Relaxed structures: V3Ru2

Biaxial strain was applied to V3Ru2 in the (110) plane. Positive strain is tensile. The atoms and the rest of the lattice relaxed, so that the only stress is the imposed one.

V3Ru2 (P4/mmm), -2% biaxial strain in the (110) plane, relaxed in r2SCAN (VASP):
{"group": "Cmmm", "cell": {"a": 4.126, "b": 4.293, "c": 14.705}, "sites": [["Ru", "4l", 0, 0.5, 0.0994], ["Ru", "4l", 0, 0.5, 0.3], ["V", "2a", 0, 0, 0], ["V", "2c", 0, 0.5, 0.5], ["V", "4k", 0, 0, 0.202], ["V", "4k", 0, 0, 0.4043]]}

V3Ru2 (P4/mmm), -2% biaxial strain in the (110) plane, relaxed in PBEsol (VASP):
{"group": "Cmmm", "cell": {"a": 4.097, "b": 4.263, "c": 14.614}, "sites": [["Ru", "4l", 0, 0.5, 0.0995], ["Ru", "4l", 0, 0.5, 0.3006], ["V", "2a", 0, 0, 0], ["V", "2c", 0, 0.5, 0.5], ["V", "4k", 0, 0, 0.2017], ["V", "4k", 0, 0, 0.4046]]}

V3Ru2 (P4/mmm), -1% biaxial strain in the (110) plane, relaxed in r2SCAN (VASP):
{"group": "Cmmm", "cell": {"a": 4.168, "b": 4.25, "c": 14.856}, "sites": [["Ru", "4l", 0, 0.5, 0.0994], ["Ru", "4l", 0, 0.5, 0.3001], ["V", "2a", 0, 0, 0], ["V", "2c", 0, 0.5, 0.5], ["V", "4k", 0, 0, 0.2021], ["V", "4k", 0, 0, 0.4044]]}

V3Ru2 (P4/mmm), -1% biaxial strain in the (110) plane, relaxed in PBEsol (VASP):
{"group": "Cmmm", "cell": {"a": 4.139, "b": 4.22, "c": 14.763}, "sites": [["Ru", "4l", 0, 0.5, 0.0995], ["Ru", "4l", 0, 0.5, 0.3007], ["V", "2a", 0, 0, 0], ["V", "2c", 0, 0.5, 0.5], ["V", "4k", 0, 0, 0.2018], ["V", "4k", 0, 0, 0.4046]]}

V3Ru2 (P4/mmm), +1% biaxial strain in the (110) plane, relaxed in r2SCAN (VASP):
{"group": "Cmmm", "cell": {"a": 4.171, "b": 4.253, "c": 15.156}, "sites": [["Ru", "4l", 0, 0.5, 0.0991], ["Ru", "4l", 0, 0.5, 0.3001], ["V", "2a", 0, 0, 0], ["V", "2c", 0, 0.5, 0.5], ["V", "4k", 0, 0, 0.2024], ["V", "4k", 0, 0, 0.4043]]}

V3Ru2 (P4/mmm), +1% biaxial strain in the (110) plane, relaxed in PBEsol (VASP):
{"group": "Cmmm", "cell": {"a": 4.141, "b": 4.222, "c": 15.061}, "sites": [["Ru", "4l", 0, 0.5, 0.0993], ["Ru", "4l", 0, 0.5, 0.3009], ["V", "2a", 0, 0, 0], ["V", "2c", 0, 0.5, 0.5], ["V", "4k", 0, 0, 0.2021], ["V", "4k", 0, 0, 0.4046]]}

V3Ru2 (P4/mmm), +2% biaxial strain in the (110) plane, relaxed in r2SCAN (VASP):
{"group": "Cmmm", "cell": {"a": 4.13, "b": 4.295, "c": 15.306}, "sites": [["Ru", "4l", 0, 0.5, 0.099], ["Ru", "4l", 0, 0.5, 0.3002], ["V", "2a", 0, 0, 0], ["V", "2c", 0, 0.5, 0.5], ["V", "4k", 0, 0, 0.2027], ["V", "4k", 0, 0, 0.4043]]}

V3Ru2 (P4/mmm), +2% biaxial strain in the (110) plane, relaxed in PBEsol (VASP):
{"group": "Cmmm", "cell": {"a": 4.1, "b": 4.264, "c": 15.21}, "sites": [["Ru", "4l", 0, 0.5, 0.0992], ["Ru", "4l", 0, 0.5, 0.3011], ["V", "2a", 0, 0, 0], ["V", "2c", 0, 0.5, 0.5], ["V", "4k", 0, 0, 0.2023], ["V", "4k", 0, 0, 0.4046]]}

V3Ru2 (P4/mmm), +2% biaxial strain in the (110) plane, other dimensions held, relaxed in r2SCAN (VASP):
{"group": "Cmmm", "cell": {"a": 4.211, "b": 4.295, "c": 15.306}, "sites": [["Ru", "4l", 0, 0.5, 0.0987], ["Ru", "4l", 0, 0.5, 0.2997], ["V", "2a", 0, 0, 0], ["V", "2c", 0, 0.5, 0.5], ["V", "4k", 0, 0, 0.2026], ["V", "4k", 0, 0, 0.4041]]}

V3Ru2 (P4/mmm), +2% biaxial strain in the (110) plane, other dimensions held, relaxed in PBEsol (VASP):
{"group": "Cmmm", "cell": {"a": 4.181, "b": 4.264, "c": 15.21}, "sites": [["Ru", "4l", 0, 0.5, 0.099], ["Ru", "4l", 0, 0.5, 0.3004], ["V", "2a", 0, 0, 0], ["V", "2c", 0, 0.5, 0.5], ["V", "4k", 0, 0, 0.2021], ["V", "4k", 0, 0, 0.4043]]}
